Relaxed point defects in HgCd3Li4S6 (P42cm)

Each is one defect in a periodic cell, named by the atoms that it adds and removes. Nearby atoms may have rearranged, and its site needn't be the most stable one. Unless it was free, the lattice is the bulk crystal's, which may come from another functional.

Li in place of one Hg atom (Cd48Hg15Li65S96, charge -1), relaxed in r2SCAN+rVV10:
224
Lattice="11.5895 11.5895 0 -11.5895 11.5895 0 0 0 17.5058" pbc="T T T"
Cd 2.822 2.825 0.025
Hg -5.796 5.795 0.011
Hg -0.012 5.761 0.036
Hg 5.792 5.793 0.041
Cd 8.761 8.763 0.028
Hg -5.83 11.58 0.034
Hg -0.001 11.59 0.027
Hg 5.828 11.601 0.037
Hg 0.011 17.419 0.036
S 1.356 1.357 1.401
S 10.229 10.231 1.401
S -1.462 4.31 1.513
S 4.306 4.307 1.472
S -4.333 7.258 1.509
S 1.462 7.256 1.493
S 7.278 7.279 1.473
S -7.28 10.129 1.513
S -1.468 10.124 1.498
S 4.332 10.126 1.493
S -4.334 13.053 1.492
S 1.465 13.056 1.498
S 7.28 13.052 1.513
S -1.464 15.923 1.493
S 4.331 15.922 1.509
S 1.462 18.872 1.512
Cd 0.05 2.829 2.93
Cd 8.76 11.538 2.93
Cd -8.762 11.641 2.93
Cd -0.052 20.35 2.93
Cd -2.894 5.784 2.972
Cd 2.898 5.781 2.967
Cd -5.807 8.697 2.972
Cd 0.001 8.688 2.976
Cd 5.806 8.69 2.967
Cd -2.904 11.592 2.976
Cd 2.901 11.588 2.976
Cd -5.81 14.488 2.967
Cd -0.003 14.492 2.976
Cd 5.805 14.483 2.972
Cd -2.9 17.397 2.967
Cd 2.892 17.396 2.972
S -1.445 1.444 4.527
S 1.435 4.35 4.516
S -4.36 4.36 4.537
S -7.231 7.231 4.537
S -1.441 7.238 4.534
S 4.354 7.233 4.523
S -10.147 10.146 4.527
S -4.353 10.151 4.534
S 1.437 10.152 4.534
S 7.239 10.153 4.516
S -7.241 13.026 4.516
S -1.44 13.028 4.534
S 4.351 13.03 4.534
S -4.358 15.946 4.522
S 1.438 15.943 4.533
S -1.438 18.83 4.516
Li -2.897 2.896 5.63
Li 2.895 2.896 5.63
Li -8.695 8.694 5.631
Li -2.899 8.692 5.644
Li 2.899 8.69 5.64
Li 8.693 8.694 5.629
Li -2.901 14.49 5.64
Li 2.897 14.489 5.644
Li -0.001 0 5.693
Li -5.796 5.795 5.715
Li 0.001 5.788 5.702
Li 5.794 5.795 5.708
Li -5.803 11.592 5.703
Li -0.001 11.59 5.718
Li 5.801 11.588 5.702
Li -0.003 17.392 5.702
Li -0.005 2.891 6.024
Li -2.898 5.793 6.048
Li 2.893 5.787 6.036
Li -5.798 8.693 6.048
Li 5.801 8.695 6.036
Li -8.699 11.586 6.024
Li 8.697 11.593 6.023
Li -5.803 14.484 6.036
Li 5.796 14.487 6.048
Li -2.895 17.392 6.036
Li 2.896 17.387 6.048
Li 0.002 20.288 6.023
Li -0.001 8.689 6.052
Li -2.901 11.59 6.052
Li 2.9 11.59 6.052
Li -0.001 14.491 6.052
S 1.459 1.46 7.176
S -1.457 4.332 7.179
S 4.334 4.335 7.182
S -4.336 7.254 7.183
S 1.461 7.25 7.182
S 7.254 7.255 7.182
S -7.259 10.134 7.18
S -1.459 10.131 7.186
S 4.339 10.128 7.182
S 10.129 10.13 7.175
S 1.458 13.049 7.186
S 7.257 13.045 7.179
S -4.34 13.052 7.182
S -1.463 15.93 7.182
S 4.334 15.925 7.183
S 1.455 18.847 7.179
Cd -2.894 2.893 8.733
Cd 2.891 2.894 8.731
Cd -8.698 8.697 8.734
Cd -2.901 8.691 8.736
Cd 2.9 8.689 8.733
Cd 8.696 8.698 8.731
Cd -2.902 14.491 8.733
Cd 2.899 14.49 8.736
Hg -0.002 0.001 8.772
Hg -5.796 5.795 8.785
Hg -0.004 5.786 8.777
Hg 5.794 5.796 8.774
Hg -5.806 11.589 8.777
Hg -0.001 11.59 8.783
Hg 5.805 11.592 8.778
Hg 0.001 17.396 8.778
S -4.328 4.327 10.244
S -7.265 7.264 10.244
S -1.47 7.258 10.247
S -4.333 10.122 10.246
S 4.331 13.059 10.247
S 1.468 15.922 10.247
S -1.467 1.466 10.251
S 1.461 4.323 10.252
S 4.328 7.261 10.255
S -10.127 10.125 10.251
S 1.468 10.121 10.25
S 7.267 10.128 10.253
S -7.269 13.053 10.251
S -1.47 13.059 10.25
S -4.33 15.92 10.255
S -1.464 18.858 10.252
Cd -0.006 2.893 11.75
Cd -2.901 5.791 11.738
Cd 2.893 5.79 11.73
Cd -5.801 8.692 11.737
Cd -0.004 8.688 11.727
Cd 5.8 8.696 11.731
Cd -8.699 11.587 11.748
Cd -2.904 11.588 11.727
Cd 2.902 11.593 11.728
Cd -5.802 14.485 11.73
Cd 0.001 14.493 11.728
Cd 5.799 14.488 11.739
Cd -2.895 17.391 11.731
Cd 2.897 17.39 11.738
Cd 8.696 11.594 11.752
Cd 0.002 20.288 11.751
S 1.442 1.443 13.281
S -1.449 4.359 13.282
S 4.353 4.355 13.282
S -4.36 7.232 13.283
S 1.436 7.234 13.28
S 7.234 7.236 13.283
S -7.233 10.143 13.28
S -1.443 10.149 13.278
S 10.145 10.147 13.283
S 4.354 10.153 13.281
S -4.358 13.028 13.28
S 1.44 13.032 13.278
S 7.229 13.037 13.283
S -1.439 15.946 13.281
S 4.357 15.948 13.284
S 1.446 18.821 13.282
Li -2.854 2.853 14.441
Li 2.894 2.897 14.415
Li -8.738 8.738 14.44
Li -2.903 8.689 14.401
Li 2.897 8.691 14.395
Li 8.692 8.694 14.417
Li -2.9 14.488 14.395
Li 2.901 14.491 14.402
Li 0 0 14.512
Li -5.796 5.795 14.488
Li -0.001 5.785 14.473
Li 5.793 5.795 14.47
Li -5.807 11.591 14.472
Li -0.001 11.59 14.461
Li 5.804 11.589 14.474
Li -0.003 17.395 14.473
Li -0.007 2.884 14.847
Li -2.901 5.783 14.818
Li 2.897 5.795 14.81
Li -5.81 8.691 14.817
Li -0.004 8.69 14.806
Li 5.793 8.691 14.81
Li -8.71 11.587 14.844
Li -2.902 11.588 14.806
Li 2.899 11.592 14.807
Li -5.797 14.489 14.809
Li 0.001 14.491 14.807
Li 5.807 14.49 14.819
Li -2.9 17.385 14.81
Li 2.898 17.399 14.819
Li 0.004 20.298 14.85
Li 8.706 11.596 14.85
S -1.431 1.431 15.946
S 1.469 4.346 15.938
S -1.459 7.255 15.937
S 4.333 7.256 15.932
S -4.337 10.132 15.936
S 1.457 10.132 15.93
S 7.242 10.12 15.939
S -10.16 10.162 15.945
S -1.459 13.048 15.93
S 4.334 13.049 15.938
S -7.245 13.06 15.937
S -4.335 15.924 15.931
S 1.458 15.925 15.937
S -1.471 18.833 15.939
S -4.328 4.329 15.958
S -7.262 7.263 15.958
Li 11.587 11.59 17.436
Cd -2.836 2.837 17.47
Cd -2.908 8.684 17.492
Cd 2.897 8.691 17.492
Cd -8.754 8.756 17.469
Cd -2.899 14.489 17.491
Cd 2.905 14.496 17.493

Li in place of one Cd atom (Cd47Hg16Li65S96, charge -1), relaxed in r2SCAN+rVV10:
224
Lattice="11.5895 11.5895 0 -11.5895 11.5895 0 0 0 17.5058" pbc="T T T"
Hg 0.094 5.7 0.004
Hg -5.787 5.808 0.028
Hg -0.016 11.58 0.029
Hg 5.793 11.59 0.033
Hg -5.898 11.691 0.003
Hg -0.005 17.388 0.034
Hg 0.094 0.099 0.096
Hg 5.693 5.699 0.096
S 1.575 1.579 1.433
S 4.213 4.217 1.432
S -1.454 4.332 1.516
S 1.462 7.248 1.516
S 7.239 7.244 1.457
S -4.329 7.265 1.516
S -7.262 10.14 1.515
S -1.472 10.123 1.517
S 4.32 10.122 1.497
S 10.138 10.143 1.457
S -4.346 13.054 1.515
S 1.461 13.055 1.499
S 7.261 13.062 1.497
S -1.472 15.915 1.497
S 4.327 15.922 1.499
S 1.469 18.856 1.496
Cd 0.049 2.864 2.94
Cd 2.928 5.745 2.941
Cd -8.729 11.642 2.941
Cd -5.849 14.521 2.94
Cd -2.888 5.793 2.982
Cd -5.801 8.706 2.982
Cd 0.001 8.682 2.982
Cd 5.796 8.677 2.962
Cd -2.913 11.594 2.983
Cd 2.894 11.59 2.979
Cd 8.706 11.587 2.962
Cd -0.005 14.489 2.979
Cd 5.794 14.488 2.979
Cd -2.917 17.39 2.962
Cd 2.894 17.388 2.979
Cd -0.007 20.3 2.962
S -1.431 1.444 4.517
S -4.358 4.357 4.536
S 1.436 4.357 4.53
S -7.237 7.236 4.537
S -1.445 7.239 4.545
S 4.35 7.225 4.516
S -4.356 10.149 4.545
S 7.234 10.149 4.518
S -10.15 10.162 4.516
S 1.436 10.152 4.536
S -7.237 13.03 4.53
S -1.442 13.031 4.536
S 4.352 13.031 4.536
S -4.369 15.943 4.516
S 1.436 15.947 4.535
S -1.445 18.827 4.518
Li -2.89 2.897 5.634
Li 2.895 2.899 5.629
Li -8.696 8.703 5.635
Li 2.896 8.684 5.634
Li 8.689 8.694 5.642
Li -2.91 14.49 5.634
Li 2.894 14.489 5.649
Li 0 0.004 5.705
Li -5.797 5.797 5.716
Li 0.001 5.793 5.706
Li 5.789 5.793 5.705
Li -2.9 8.694 5.65
Li -5.801 11.595 5.707
Li -0.003 11.591 5.716
Li 5.796 11.587 5.71
Li -0.007 17.39 5.711
Li 0.005 2.903 6.028
Li 2.89 5.789 6.028
Li 5.79 8.685 6.035
Li -8.69 11.598 6.028
Li 8.698 11.593 6.035
Li -5.805 14.484 6.028
Li -2.908 17.383 6.035
Li 0 20.291 6.035
Li -2.898 5.795 6.053
Li -5.798 8.696 6.053
Li -0.001 8.691 6.053
Li -2.902 11.592 6.053
Li 2.895 11.587 6.053
Li -0.006 14.488 6.053
Li 5.796 14.488 6.053
Li 2.895 17.389 6.053
S 1.458 1.461 7.177
S -1.457 4.333 7.18
S 4.332 4.336 7.177
S -4.339 7.254 7.184
S 1.461 7.251 7.18
S 7.25 7.254 7.183
S -7.26 10.136 7.181
S -1.46 10.133 7.184
S 4.337 10.126 7.181
S 10.129 10.133 7.183
S 7.257 13.046 7.181
S -4.343 13.054 7.18
S 1.458 13.051 7.186
S -1.467 15.93 7.181
S 4.332 15.926 7.187
S 1.453 18.851 7.181
Cd -2.893 2.898 8.736
Cd 2.893 2.901 8.733
Cd -8.697 8.701 8.736
Cd -2.901 8.695 8.737
Cd 2.895 8.687 8.736
Cd 8.689 8.694 8.737
Cd -2.909 14.492 8.736
Cd 2.894 14.489 8.742
Hg 0.004 0.01 8.776
Hg -5.795 5.799 8.782
Hg 0.002 5.793 8.78
Hg 5.783 5.791 8.776
Hg -5.805 11.599 8.78
Hg -0.005 11.59 8.783
Hg 5.796 11.588 8.777
Hg -0.007 17.391 8.778
S -4.33 4.332 10.248
S -7.262 7.265 10.247
S -1.467 7.261 10.245
S -4.335 10.129 10.244
S 1.461 10.124 10.248
S -1.472 13.057 10.248
S -1.463 1.47 10.253
S 1.463 4.331 10.251
S 4.323 7.256 10.253
S -10.126 10.132 10.252
S 7.257 10.125 10.255
S -7.266 13.06 10.251
S 4.329 13.054 10.251
S -4.34 15.92 10.253
S 1.459 15.924 10.251
S -1.47 18.852 10.255
Cd 0 2.903 11.747
Cd -2.899 5.802 11.736
Cd 2.89 5.793 11.748
Cd -5.795 8.697 11.736
Cd -0.008 8.693 11.737
Cd 5.787 8.69 11.734
Cd -8.695 11.597 11.746
Cd -2.904 11.588 11.736
Cd 2.892 11.588 11.731
Cd 8.693 11.595 11.733
Cd -5.805 14.489 11.748
Cd -0.008 14.488 11.731
Cd 5.795 14.491 11.731
Cd -2.907 17.384 11.734
Cd 2.895 17.39 11.731
Cd -0.001 20.29 11.733
S 1.433 1.441 13.29
S -1.449 4.36 13.282
S 4.351 4.359 13.291
S -4.356 7.241 13.285
S 1.433 7.241 13.282
S 7.227 7.235 13.285
S -7.237 10.148 13.281
S -1.448 10.149 13.285
S 4.349 10.151 13.283
S 10.147 10.154 13.285
S -4.356 13.03 13.282
S 1.433 13.029 13.281
S 7.231 13.033 13.283
S -1.445 15.945 13.283
S 4.353 15.949 13.281
S 1.437 18.826 13.282
Li -2.89 2.893 14.41
Li -8.703 8.706 14.409
Li -2.902 8.695 14.432
Li 2.899 8.683 14.411
Li 8.688 8.694 14.399
Li -2.915 14.496 14.41
Li 2.893 14.489 14.397
Li -0.004 0.004 14.493
Li 2.891 2.901 14.454
Li -5.794 5.802 14.472
Li 0.032 5.76 14.495
Li 5.788 5.797 14.494
Li -5.837 11.63 14.495
Li -0.009 11.587 14.473
Li 5.792 11.591 14.468
Li -0.005 17.387 14.468
Li 0 2.9 14.84
Li -2.886 5.801 14.82
Li 2.893 5.792 14.842
Li -5.796 8.711 14.818
Li -0.007 8.68 14.82
Li 5.791 8.692 14.814
Li -8.698 11.599 14.837
Li -2.918 11.59 14.819
Li 2.892 11.589 14.809
Li 8.691 11.591 14.813
Li -5.809 14.493 14.841
Li -0.008 14.488 14.809
Li 5.794 14.491 14.809
Li -2.904 17.388 14.813
Li 2.895 17.39 14.808
Li -0.005 20.287 14.812
S -4.337 4.337 15.94
S 1.48 4.312 15.921
S -7.258 7.258 15.939
S 4.343 7.262 15.946
S 1.457 10.131 15.941
S 7.248 10.135 15.932
S 10.121 13.039 15.946
S -7.285 13.076 15.92
S -1.465 13.052 15.94
S 4.332 13.052 15.934
S -4.334 15.939 15.945
S 1.456 15.927 15.934
S -1.46 18.843 15.931
S 1.444 21.717 15.944
S -1.451 7.245 15.961
S -4.352 10.145 15.96
Li 2.892 2.899 17.396
Cd -2.877 2.909 17.495
Cd -8.685 8.719 17.494
Cd -2.902 8.695 17.482
Cd 2.884 8.671 17.496
Cd 8.688 8.694 17.481
Cd -2.926 14.479 17.496
Cd 2.894 14.489 17.489
